Relaxed surfaces of CsS4Nb4Ta26 (Fmmm)

Miller indices refer to the conventional cell with roughly a = 9.9 Å, b = 4.7 Å, c = 58.3 Å. A slab's termination, or an adsorbate's site, needn't be the most stable one. Unless it was free, the lattice is the bulk crystal's, which may come from another functional.

A (010) slab (5 Cs, 20 Nb, 20 S and 130 Ta atoms), relaxed in r2SCAN:
175
Lattice="10.2181 0 0 5.1091 28.8552 0 0 0 25.6103" pbc="T T F"
S 3.302 2.755 7.938
S 6.916 2.755 7.938
S 8.411 26.1 7.938
S 12.025 26.1 7.938
Nb 1.7 4.579 8.037
Nb 8.518 4.579 8.037
Nb 6.809 24.276 8.037
Nb 13.627 24.276 8.037
Ta 5.109 4.355 8.172
Ta 3.415 6.603 8.199
Ta 6.803 6.603 8.199
Ta 8.524 22.253 8.199
Ta 11.912 22.253 8.199
Ta 10.218 24.5 8.172
Ta 10.218 6.671 8.252
Ta 1.709 8.823 8.279
Ta 5.109 8.819 8.293
Ta 8.509 8.823 8.279
Ta 3.416 11.042 8.289
Ta 6.802 11.042 8.289
Ta 10.218 11.05 8.287
Ta 5.109 13.311 8.277
Ta 8.519 13.301 8.282
Ta 11.917 13.301 8.282
Ta 10.218 15.544 8.277
Ta 3.41 15.554 8.282
Ta 6.808 15.554 8.282
Ta 5.109 17.805 8.287
Ta 8.525 17.813 8.289
Ta 11.911 17.813 8.289
Ta 6.818 20.032 8.279
Ta 10.218 20.036 8.293
Ta 13.618 20.032 8.279
Ta 5.109 22.184 8.252
Cs 0 0 8.468
Cs 5.109 0 10.162
Ta 10.218 4.194 10.305
Ta 5.109 24.661 10.305
Nb 3.335 4.086 10.352
Nb 6.884 4.086 10.352
Nb 8.444 24.769 10.352
Nb 11.993 24.769 10.352
Ta 1.738 6.419 10.499
Ta 5.109 6.362 10.507
Ta 8.48 6.419 10.499
Ta 3.411 8.703 10.515
Ta 6.807 8.703 10.515
Ta 10.218 8.696 10.522
Ta 5.109 11.004 10.513
Ta 8.51 11.008 10.513
Ta 11.926 11.008 10.513
Ta 3.408 13.29 10.507
Ta 6.81 13.29 10.507
Ta 10.218 13.288 10.501
Ta 5.109 15.567 10.501
Ta 8.517 15.565 10.507
Ta 11.919 15.565 10.507
Ta 3.401 17.847 10.513
Ta 6.817 17.847 10.513
Ta 10.218 17.851 10.513
Ta 5.109 20.159 10.522
Ta 8.52 20.153 10.515
Ta 11.916 20.153 10.515
Ta 6.847 22.436 10.499
Ta 13.589 22.436 10.499
Ta 10.218 22.494 10.507
S 1.542 2.393 10.764
S 8.676 2.393 10.764
S 6.651 26.462 10.764
S 13.785 26.462 10.764
Cs 0 0 12.805
S 3.644 2.389 12.805
S 6.574 2.389 12.805
Nb 1.763 3.977 12.805
Nb 8.455 3.977 12.805
Ta 5.109 4.237 12.805
Ta 10.218 6.248 12.805
Ta 3.358 6.389 12.805
Ta 6.861 6.389 12.805
Ta 1.679 8.636 12.805
Ta 5.109 8.633 12.805
Ta 8.539 8.636 12.805
Ta 3.42 10.974 12.805
Ta 6.798 10.974 12.805
Ta 10.218 10.965 12.805
Ta 5.109 13.28 12.805
Ta 8.523 13.272 12.805
Ta 11.914 13.272 12.805
Ta 3.414 15.584 12.805
Ta 6.805 15.584 12.805
Ta 10.218 15.575 12.805
Ta 5.109 17.89 12.805
Ta 8.529 17.882 12.805
Ta 11.907 17.882 12.805
Ta 6.788 20.22 12.805
Ta 10.218 20.222 12.805
Ta 13.648 20.22 12.805
Ta 8.467 22.467 12.805
Ta 11.97 22.467 12.805
Ta 5.109 22.607 12.805
Ta 10.218 24.619 12.805
Nb 6.872 24.878 12.805
Nb 13.564 24.878 12.805
S 8.753 26.466 12.805
S 11.683 26.466 12.805
S 1.542 2.393 14.846
S 8.676 2.393 14.846
S 6.651 26.462 14.846
S 13.785 26.462 14.846
Ta 1.738 6.419 15.112
Ta 5.109 6.362 15.104
Ta 8.48 6.419 15.112
Ta 3.411 8.703 15.096
Ta 6.807 8.703 15.096
Ta 10.218 8.696 15.089
Ta 5.109 11.004 15.097
Ta 8.51 11.008 15.097
Ta 11.926 11.008 15.097
Ta 3.408 13.29 15.104
Ta 6.81 13.29 15.104
Ta 10.218 13.288 15.109
Ta 5.109 15.567 15.109
Ta 8.517 15.565 15.104
Ta 11.919 15.565 15.104
Ta 3.401 17.847 15.097
Ta 6.817 17.847 15.097
Ta 10.218 17.851 15.097
Ta 5.109 20.159 15.089
Ta 8.52 20.153 15.096
Ta 11.916 20.153 15.096
Ta 6.847 22.436 15.112
Ta 13.589 22.436 15.112
Ta 10.218 22.494 15.104
Nb 3.335 4.086 15.258
Nb 6.884 4.086 15.258
Ta 10.218 4.194 15.306
Ta 5.109 24.661 15.306
Nb 8.444 24.769 15.258
Nb 11.993 24.769 15.258
Cs 5.109 0 15.448
Cs 0 0 17.142
Ta 1.709 8.823 17.331
Ta 5.109 8.819 17.318
Ta 8.509 8.823 17.331
Ta 3.416 11.042 17.321
Ta 6.802 11.042 17.321
Ta 10.218 11.05 17.323
Ta 5.109 13.311 17.333
Ta 8.519 13.301 17.328
Ta 11.917 13.301 17.328
Ta 10.218 15.544 17.333
Ta 3.41 15.554 17.328
Ta 6.808 15.554 17.328
Ta 5.109 17.805 17.323
Ta 8.525 17.813 17.321
Ta 11.911 17.813 17.321
Ta 6.818 20.032 17.331
Ta 10.218 20.036 17.318
Ta 13.618 20.032 17.331
Ta 5.109 4.355 17.439
Ta 3.415 6.603 17.411
Ta 6.803 6.603 17.411
Ta 10.218 6.671 17.358
Ta 5.109 22.184 17.358
Ta 8.524 22.253 17.411
Ta 11.912 22.253 17.411
Ta 10.218 24.5 17.439
Nb 1.7 4.579 17.573
Nb 8.518 4.579 17.573
Nb 6.809 24.276 17.573
Nb 13.627 24.276 17.573
S 3.302 2.755 17.672
S 6.916 2.755 17.672
S 8.411 26.1 17.672
S 12.025 26.1 17.672

A (319) slab (5 Cs, 20 Nb, 20 S and 130 Ta atoms), relaxed in r2SCAN with the first 66 atoms held:
175
Lattice="8.6038 0 0 -0.4976 31.3801 0 0 0 28.7528" pbc="T T F"
Ta 0.161 10.586 12.187
Ta 3.034 10.596 12.199
Ta 5.907 10.581 12.2
S 4.631 24.991 12.252
Ta 4.041 7.92 12.539
S 7.687 24.891 12.487
Ta 1.177 7.932 12.551
Ta 6.917 7.915 12.55
Ta 5.07 5.239 12.91
Ta 7.924 5.227 12.885
Ta 2.174 5.254 12.875
Ta 0 22.725 12.913
Nb 2.881 22.891 13.003
Nb 5.723 22.905 12.97
Ta 6.068 2.548 13.23
Ta 3.179 2.625 13.233
Ta 0.352 2.603 13.284
Ta 1.032 20.139 13.327
Ta 3.859 20.161 13.277
Ta 6.747 20.216 13.33
Cs 1.857 27.072 13.28
Ta 4.211 0.039 13.648
Ta 7.744 17.525 13.65
Nb 6.595 31.239 13.59
Nb 0.832 31.253 13.557
Ta 2.037 17.51 13.685
Ta 4.89 17.537 13.675
Ta 0.17 14.844 14.021
Ta 3.034 14.832 14.01
Ta 5.897 14.849 14.01
S 4.631 29.253 14.073
S 7.687 29.153 14.308
Ta 1.177 12.168 14.361
Ta 4.05 12.178 14.373
Ta 6.908 12.183 14.36
Ta 2.194 9.504 14.72
Ta 5.051 9.509 14.707
Ta 7.924 9.519 14.719
S 0.917 23.914 14.772
S 3.973 23.814 15.007
Ta 0.327 6.843 15.059
Ta 3.204 6.838 15.07
Ta 6.068 6.855 15.071
Ta 1.357 4.162 15.43
Ta 4.211 4.15 15.405
Ta 7.065 4.177 15.396
Ta 4.89 21.648 15.433
Nb 2.009 21.828 15.49
Nb 7.772 21.814 15.523
Ta 2.354 1.471 15.75
Ta 5.243 1.526 15.804
Ta 8.07 1.548 15.753
Ta 0.145 19.084 15.797
Ta 5.922 19.062 15.847
Cs 6.747 25.995 15.8
Ta 3.034 19.139 15.85
Nb 2.881 30.162 16.11
Nb 5.723 30.176 16.077
Ta 4.031 16.448 16.17
Ta 6.927 16.433 16.205
Ta 1.177 16.46 16.195
Ta 0 30.342 16.168
Ta 2.184 13.771 16.53
Ta 5.061 13.767 16.541
Ta 7.924 13.755 16.53
S 0.917 28.176 16.593
S 7.404 24.107 8.258
S 7.774 0.399 8.431
Ta 4.839 4.634 8.42
Ta 1.902 5.013 8.422
Ta 2.749 21.869 8.411
Ta -0.056 21.954 8.429
Nb 0.318 2.533 8.451
Ta 7.672 5.014 8.472
Ta 5.549 22.248 8.548
Cs 1.204 29.168 8.54
Ta 3.012 2.471 8.634
S 4.163 0.325 8.651
Nb 5.983 2.125 8.742
Ta 1.095 19.455 8.75
Ta 6.741 19.612 8.737
Ta 3.94 19.507 8.785
Ta 2.033 16.837 9.147
Ta 4.898 16.903 9.138
Ta 7.756 16.945 9.143
Ta 0.135 14.274 9.459
Ta 3.028 14.266 9.46
Ta 5.885 14.282 9.458
S 2.226 25.672 9.73
Ta 1.105 11.646 9.797
Ta 3.963 11.639 9.805
Ta 6.838 11.655 9.807
Ta 2.02 9.032 10.076
Ta 4.896 9.032 10.088
Ta 7.758 9.033 10.083
Nb 0.706 23.796 10.333
Ta 3.599 23.775 10.335
Ta 0.275 6.426 10.434
Ta 3.15 6.414 10.421
Ta 5.984 6.405 10.354
Nb 6.501 23.869 10.547
Ta 1.155 3.749 10.779
Ta 4.047 3.706 10.788
Ta 6.907 3.755 10.762
Ta 7.612 21.18 10.822
Ta 1.904 21.183 10.879
Ta 4.766 21.194 10.877
Cs 5.506 28.148 10.857
Nb 4.971 1.015 11.037
Nb 2.136 1.066 11.011
Ta 7.842 1.158 10.951
Ta 0.09 18.536 11.2
Ta 2.947 18.516 11.203
Ta 5.837 18.555 11.193
Ta 1.083 15.876 11.541
Ta 3.958 15.882 11.542
Ta 6.827 15.885 11.526
S -0.398 30.397 11.494
S 2.798 30.338 11.647
Ta 2.071 13.233 11.876
Ta 4.941 13.233 11.877
Ta 7.807 13.237 11.878
Ta 0.29 11.12 16.854
Ta 3.159 11.118 16.853
Ta 6.024 11.115 16.853
Ta 1.275 8.471 17.191
Ta 4.145 8.475 17.203
Ta 7.01 8.472 17.205
S 4.058 28.102 17.153
S 5.783 22.682 17.449
Ta 2.26 5.83 17.546
Ta 5.126 5.814 17.53
Ta 7.998 5.826 17.536
S 0.373 22.638 17.611
Ta 0.398 3.157 17.862
Ta 3.279 3.167 17.853
Ta 6.144 3.167 17.861
Ta 1.283 20.516 18.13
Nb 4.181 20.625 18.077
Nb 7.02 20.593 18.091
Ta 4.261 0.533 18.222
Ta 7.903 17.866 18.216
Ta 1.44 0.541 18.35
Ta 7.127 0.512 18.283
Ta 4.991 17.926 18.314
Ta 2.164 17.891 18.355
Cs 3.044 24.756 18.478
Nb 2.114 29.393 18.534
Nb 7.838 29.167 18.579
Ta 0.34 15.29 18.664
Ta 3.211 15.291 18.661
Ta 6.087 15.335 18.688
Ta 5.113 29.443 18.765
Ta 1.259 12.686 18.924
Ta 4.133 12.697 18.924
Ta 6.991 12.695 18.928
Ta 2.221 10.06 19.272
Ta 5.089 10.091 19.278
Ta 7.95 10.083 19.277
Ta 3.219 7.432 19.589
Ta 6.064 7.43 19.592
Ta 0.351 7.454 19.577
Ta 1.297 4.774 19.966
Ta 4.188 4.778 19.964
Ta 7.02 4.826 19.958
S 6.382 27.965 20.088
Ta 5.287 2.184 20.208
Ta 8.1 2.365 20.241
S 0.61 30.254 20.233
Ta 2.45 2.387 20.279
Ta 6.423 18.826 20.327
Nb 0.45 18.988 20.327
Nb 3.45 19.387 20.258
S 5.429 21.035 20.321
S 1.708 21.09 20.58

A (313) slab (4 Cs, 16 Nb, 16 S and 104 Ta atoms), relaxed in r2SCAN with the first 52 atoms held:
140
Lattice="8.6038 0 0 -3.0338 29.1466 0 0 0 26.8679" pbc="T T F"
Ta 0.337 14.272 11.57
Ta 3.194 14.274 11.556
Ta 6.068 14.26 11.561
S 2.094 25.325 11.624
Ta 4.211 7.174 11.936
Ta 7.065 7.197 11.92
S 5.15 25.289 11.877
Ta 1.357 7.192 11.957
Cs -0.68 27.601 12.077
Ta 0.318 18.863 12.198
Ta 3.214 18.858 12.235
Ta 6.068 18.88 12.219
S 5.128 0.766 12.278
S 8.184 0.73 12.53
Ta 1.338 11.782 12.585
Ta 4.211 11.794 12.594
Ta 7.084 11.78 12.599
Ta 6.068 23.307 12.85
Ta 8.07 4.751 12.946
Nb 0.345 23.49 12.894
Nb 3.186 23.495 12.858
Ta 2.354 4.676 12.964
Ta 5.243 4.743 13.001
Ta -1.529 16.371 13.24
Ta 4.211 16.355 13.244
Ta 1.347 16.369 13.252
Ta -0.509 9.297 13.628
Ta 2.354 9.313 13.624
Ta 5.218 9.298 13.616
Ta -1.504 20.917 13.921
Ta 1.323 20.925 13.867
Ta 4.211 20.992 13.904
Nb 3.379 2.173 14.009
Nb 6.22 2.178 13.974
Ta 0.498 2.361 14.018
Ta -0.519 13.888 14.269
Ta 2.354 13.874 14.274
Ta 5.228 13.886 14.283
S -1.619 24.938 14.337
Ta 0.498 6.787 14.649
Ta 3.352 6.81 14.633
S 1.437 24.902 14.59
Ta 6.248 6.805 14.67
Cs 4.211 27.214 14.79
Ta -0.5 18.471 14.948
Ta 2.354 18.494 14.932
Ta 5.208 18.476 14.911
S 1.415 0.379 14.991
S 4.471 0.343 15.243
Ta 0.498 11.408 15.307
Ta 3.371 11.394 15.312
Ta 6.228 11.396 15.298
S 4.795 23.47 7.984
Ta 1.214 10.01 8.459
Ta 6.957 10.029 8.459
Ta 4.087 10.094 8.458
Nb 4.936 3.517 8.69
Ta 7.555 3.629 8.656
Ta 0.143 21.385 8.677
Ta 5.938 21.437 8.689
Ta 2.948 21.745 8.728
Nb 1.943 3.195 8.839
S 3.664 1.417 9.038
S -0.326 25.281 9.012
Ta 1.086 14.615 9.055
Ta 3.951 14.71 9.062
Ta 6.812 14.659 9.054
S 0.005 1.508 9.22
Ta -0.617 7.63 9.27
Ta 2.245 7.643 9.295
Ta 5.102 7.69 9.276
Cs 3.114 28.046 9.39
Ta 4.091 19.268 9.535
Ta -1.561 19.13 9.565
Ta 1.287 19.194 9.572
Ta -0.529 12.181 9.882
Ta 2.34 12.168 9.88
Ta 5.204 12.19 9.886
Nb -1.859 23.698 10.076
Ta 1.054 23.669 10.095
Ta 3.244 5.169 10.235
Ta 0.403 5.142 10.261
Ta 6.1 5.277 10.34
Nb 3.948 23.823 10.266
Ta -0.553 16.711 10.527
Ta 2.313 16.742 10.509
Ta 5.187 16.774 10.508
Ta 0.37 9.681 10.973
Ta 3.241 9.689 10.975
Ta 6.106 9.702 10.972
Nb 6.988 2.629 11.244
Ta 4.131 2.673 11.205
Ta 5.025 21.303 11.212
Nb 1.216 2.584 11.262
Ta -0.686 21.32 11.255
Ta 2.178 21.318 11.27
Ta 4.387 4.35 15.598
Ta 7.251 4.348 15.613
Nb -0.423 23.039 15.624
Nb 5.349 23.084 15.606
Ta 1.541 4.365 15.656
Ta 2.435 22.995 15.663
Ta 0.46 15.966 15.896
Ta 3.324 15.979 15.893
Ta 6.195 15.987 15.895
Ta 7.118 8.957 16.341
Ta 1.379 8.894 16.36
Ta 4.252 8.926 16.359
Ta 0.465 20.391 16.528
Nb 2.618 1.845 16.602
Ta 3.321 20.499 16.633
Ta 6.162 20.526 16.607
Nb -0.179 1.969 16.792
Ta 5.511 1.999 16.773
Ta 1.361 13.478 16.982
Ta 4.225 13.5 16.988
Ta 7.094 13.487 16.986
Ta 2.474 6.4 17.333
Ta -0.477 6.538 17.303
Ta 5.279 6.474 17.296
Cs 0.417 26.769 17.478
Ta -1.422 18.038 17.597
Ta 1.463 17.978 17.592
Ta 4.32 18.025 17.573
S -2.043 24.16 17.648
Ta -0.247 11.009 17.814
Ta 2.614 10.958 17.806
Ta 5.48 11.053 17.813
S 2.902 24.251 17.83
S 6.891 0.387 17.856
Nb 4.622 22.473 18.029
Ta 3.617 3.923 18.14
Ta 0.627 4.231 18.179
Ta 6.423 4.283 18.191
Ta -0.99 22.039 18.212
Nb 1.629 22.151 18.178
Ta -0.392 15.639 18.409
Ta 2.478 15.574 18.409
Ta 5.351 15.658 18.409
S 1.77 2.198 18.884

A (311) slab (4 Cs, 16 Nb, 16 S and 104 Ta atoms), relaxed in r2SCAN with the first 58 atoms held:
140
Lattice="8.6038 0 0 1.8567 28.8878 0 0 0 26.9905" pbc="T T F"
Ta 1.338 12.797 11.38
Ta 4.211 12.81 11.388
Ta 7.084 12.796 11.394
Ta 1.347 17.427 11.613
Ta 4.211 17.412 11.606
Ta 7.074 17.427 11.601
Ta 9.926 22.02 11.797
Ta 4.211 22.09 11.828
Ta 7.099 22.017 11.853
S 6.985 26.059 11.889
S 5.128 1.801 12.109
S 10.041 26.047 12.144
Cs 4.211 28.368 12.127
S 8.184 1.788 12.364
Ta 2.354 5.758 12.425
Ta 8.07 5.831 12.4
Ta 5.243 5.828 12.456
Ta 2.354 10.436 12.647
Ta 5.218 10.421 12.64
Ta 8.095 10.421 12.652
Ta 2.354 15.038 12.865
Ta 5.228 15.051 12.873
Ta 8.085 15.052 12.859
Ta 2.354 19.7 13.087
Ta 5.208 19.68 13.067
Ta 8.104 19.678 13.105
Ta 2.354 24.166 13.299
Nb 5.235 24.352 13.326
Nb 8.077 24.354 13.29
Nb 3.379 3.364 13.701
Nb 6.22 3.365 13.665
Ta 0.498 3.552 13.692
Ta 3.352 8.04 13.886
Ta 6.248 8.038 13.924
Ta 9.101 8.018 13.904
Ta 3.371 12.666 14.132
Ta 6.228 12.667 14.117
Ta 9.101 12.68 14.125
Ta 3.361 17.297 14.338
Ta 9.101 17.282 14.344
Ta 6.238 17.297 14.35
Ta 6.213 21.89 14.535
Ta 3.386 21.887 14.59
Ta 9.101 21.96 14.566
S 3.271 25.929 14.627
S 1.415 1.671 14.847
S 6.328 25.917 14.881
Cs 9.101 28.238 14.864
S 4.471 1.658 15.101
Ta 4.356 5.701 15.138
Ta 7.245 5.628 15.162
Ta 1.529 5.698 15.193
Ta 1.504 10.291 15.378
Ta 4.381 10.291 15.39
Ta 7.245 10.306 15.384
Ta 1.514 14.921 15.611
Ta 4.371 14.922 15.596
Ta 7.245 14.908 15.603
Ta 7.61 4.396 8.229
Nb 4.999 4.282 8.282
S 9.641 23.936 8.411
Nb 1.99 3.954 8.46
Ta 7.804 8.319 8.601
Ta 2.074 8.452 8.647
Ta 4.954 8.46 8.607
S 3.723 2.207 8.793
Ta 7.827 12.872 8.839
Ta 2.087 12.997 8.846
Ta 4.954 12.955 8.834
S 8.627 2.319 8.986
Ta 4.932 17.401 9.045
Ta 7.837 17.477 9.062
Ta 2.076 17.633 9.062
S 4.582 25.61 9.14
Ta 4.964 21.865 9.218
Ta 2.159 21.953 9.228
Ta 7.772 22.268 9.296
Cs 8.063 28.598 9.426
Ta 0.463 6.015 9.73
Ta 3.306 6.046 9.694
Ta 6.162 6.166 9.811
Ta 3.358 10.601 9.868
Ta 6.215 10.607 9.89
Ta 9.086 10.565 9.86
Ta 3.328 15.192 10.097
Ta 6.221 15.172 10.104
Ta 9.081 15.169 10.095
Ta 6.237 19.739 10.342
Ta 9.058 19.797 10.287
Ta 3.399 19.748 10.368
Nb 3.012 24.309 10.475
Ta 5.968 24.263 10.517
Nb 8.837 24.447 10.666
Nb 1.25 3.539 10.927
Ta 4.167 3.63 10.861
Nb 7.025 3.588 10.912
Ta 1.404 8.215 11.232
Ta 4.253 8.228 11.203
Ta 7.138 8.256 11.219
Ta 1.448 19.503 15.758
Ta 4.318 19.462 15.772
Ta 7.203 19.49 15.788
Nb 4.431 24.13 16.078
Ta 7.289 24.088 16.129
Nb 1.602 24.179 16.064
Nb 2.619 3.271 16.324
Nb 8.444 3.409 16.515
Ta 5.488 3.455 16.473
Ta 5.218 7.979 16.648
Ta 8.057 7.97 16.623
Ta 2.398 7.92 16.704
Ta 2.374 12.549 16.895
Ta 5.235 12.545 16.887
Ta 8.127 12.526 16.894
Ta 5.241 17.111 17.101
Ta 8.098 17.117 17.123
Ta 2.369 17.153 17.131
Ta 5.293 21.552 17.18
Ta 2.389 21.703 17.26
Ta 8.149 21.672 17.296
Cs 5.249 28.008 17.564
Ta 3.683 5.45 17.695
Ta 0.693 5.764 17.763
Ta 6.492 5.853 17.772
S 6.874 2.107 17.85
Ta 0.776 10.085 17.928
Ta 3.618 10.241 17.929
Ta 6.524 10.317 17.946
S 2.828 25.399 18.005
Ta 9.369 14.721 18.144
Ta 3.629 14.846 18.152
Ta 6.502 14.762 18.156
S 7.733 25.511 18.198
Ta 9.382 19.266 18.343
Ta 6.501 19.258 18.384
Ta 3.651 19.399 18.39
Nb 9.465 23.764 18.53
S 1.815 3.781 18.58
Nb 6.457 23.435 18.709
Ta 3.845 23.322 18.762

A (317) slab (4 Cs, 16 Nb, 16 S and 104 Ta atoms), relaxed in r2SCAN with the first 64 atoms held:
140
Lattice="8.6038 0 0 4.3929 30.4077 0 0 0 27.6793" pbc="T T F"
Ta 6.747 16.542 11.68
Ta 3.884 16.554 11.691
Ta 9.611 16.558 11.679
S 4.631 25.656 11.687
Ta 1.177 4.235 11.921
Ta 6.893 4.312 11.918
S 7.687 25.575 11.929
Ta 4.066 4.294 11.97
Ta 2.017 13.931 12.249
Ta 4.89 13.916 12.251
Ta 7.764 13.926 12.262
Nb 2.202 1.585 12.503
Nb 5.043 1.597 12.469
Ta 7.924 1.769 12.545
Ta 8.604 23.452 12.533
Cs 10.461 27.814 12.539
Nb 5.723 23.636 12.575
Nb 11.485 23.624 12.609
Ta 3.034 11.305 12.827
Ta 5.907 11.29 12.83
Ta 8.764 11.295 12.816
Ta 3.859 20.927 13.109
S 4.631 30.053 13.149
Ta 9.636 20.909 13.161
Ta 6.747 20.986 13.157
Ta 4.041 8.667 13.388
Ta 6.917 8.663 13.399
Ta 9.781 8.679 13.399
S 7.687 29.973 13.391
Ta 4.89 18.344 13.723
Ta 7.744 18.331 13.699
Ta 10.64 18.319 13.735
Ta 2.174 6.037 13.944
Ta 5.07 6.025 13.98
Ta 7.924 6.012 13.956
Ta 3.034 15.677 14.281
Ta 5.897 15.693 14.28
Ta 8.774 15.69 14.291
S 9.521 24.791 14.288
Ta 3.179 3.447 14.518
Ta 6.068 3.371 14.522
S 3.973 24.711 14.53
Ta 8.956 3.43 14.571
Ta 6.908 13.066 14.849
Ta 4.05 13.062 14.863
Ta 9.781 13.052 14.852
Nb 1.33 0.732 15.07
Nb 7.092 0.721 15.104
Ta 4.211 0.904 15.146
Ta 4.89 22.588 15.134
Cs 6.747 26.95 15.14
Nb 7.772 22.76 15.21
Nb 10.613 22.771 15.176
Ta 2.194 10.426 15.431
Ta 5.051 10.43 15.417
Ta 7.924 10.44 15.428
Ta 8.749 20.062 15.709
S 9.521 29.189 15.75
Ta 5.922 20.045 15.762
Ta 3.034 20.121 15.758
Ta 3.204 7.799 16
Ta 6.068 7.815 15.999
Ta 8.931 7.802 15.989
S 12.577 29.108 15.992
S 1.101 3.866 8.052
S 10.789 25.239 8.318
Ta 6.611 19.825 8.722
Ta 9.51 19.848 8.728
Ta 3.756 19.942 8.757
Ta 4.859 17.415 9.214
Ta 7.741 17.396 9.208
Ta 10.614 17.386 9.221
Ta 7.668 5.049 9.489
Ta 4.808 5.237 9.581
Ta 2.011 5.566 9.56
Ta 2.896 3.02 9.794
Ta 2.947 14.776 9.79
Ta 5.819 14.777 9.793
Ta 8.677 14.763 9.79
Nb 8.701 2.585 9.897
Nb 5.904 2.607 10.037
Ta 3.511 24.272 10.012
Nb 9.358 24.331 10.041
Nb 6.541 24.197 10.151
Cs 5.87 28.648 10.163
S 3.81 0.865 10.313
Ta 3.958 12.158 10.346
Ta 6.813 12.155 10.349
S 7.269 0.572 10.389
Ta 9.696 12.151 10.35
Ta 7.733 21.747 10.487
Ta 4.863 21.787 10.544
Ta 10.591 21.79 10.547
Ta 2.003 9.556 10.857
Ta 4.883 9.579 10.853
Ta 7.762 9.565 10.875
Ta 2.926 19.163 11.18
Ta 5.789 19.168 11.185
Ta 8.657 19.165 11.17
Ta 8.888 6.92 11.345
Ta 6.055 6.956 11.37
Ta 3.233 7.027 11.474
Ta 9.582 17.329 16.205
Ta 3.927 17.437 16.334
Ta 6.76 17.401 16.309
Ta 1.285 5.194 16.499
Ta 4.158 5.192 16.509
Ta 7.026 5.189 16.494
Ta 2.208 14.801 16.822
Ta 5.052 14.791 16.804
Ta 7.931 14.777 16.826
Ta 2.223 2.566 17.132
Ta 7.951 2.57 17.135
Ta 5.081 2.61 17.192
Ta 3.119 12.205 17.329
Ta 6.002 12.202 17.33
Ta 8.857 12.198 17.333
S 5.546 23.784 17.29
S 9.004 23.492 17.366
Nb 6.274 0.159 17.529
Cs 11.337 26.116 17.517
Nb 3.457 0.025 17.638
Nb 6.91 21.75 17.642
Ta 0.7 0.084 17.667
Nb 4.114 21.771 17.783
Ta 4.138 9.593 17.889
Ta 6.996 9.579 17.886
Ta 9.868 9.58 17.889
Ta 9.919 21.336 17.885
Ta 10.804 18.79 18.119
Ta 8.007 19.119 18.098
Ta 5.147 19.307 18.19
Ta 7.956 6.942 18.465
Ta 2.201 6.971 18.458
Ta 5.074 6.961 18.471
Ta 9.059 4.415 18.923
Ta 3.305 4.509 18.951
Ta 6.203 4.532 18.957
S 6.419 29.525 19.361
S 3.11 20.49 19.627
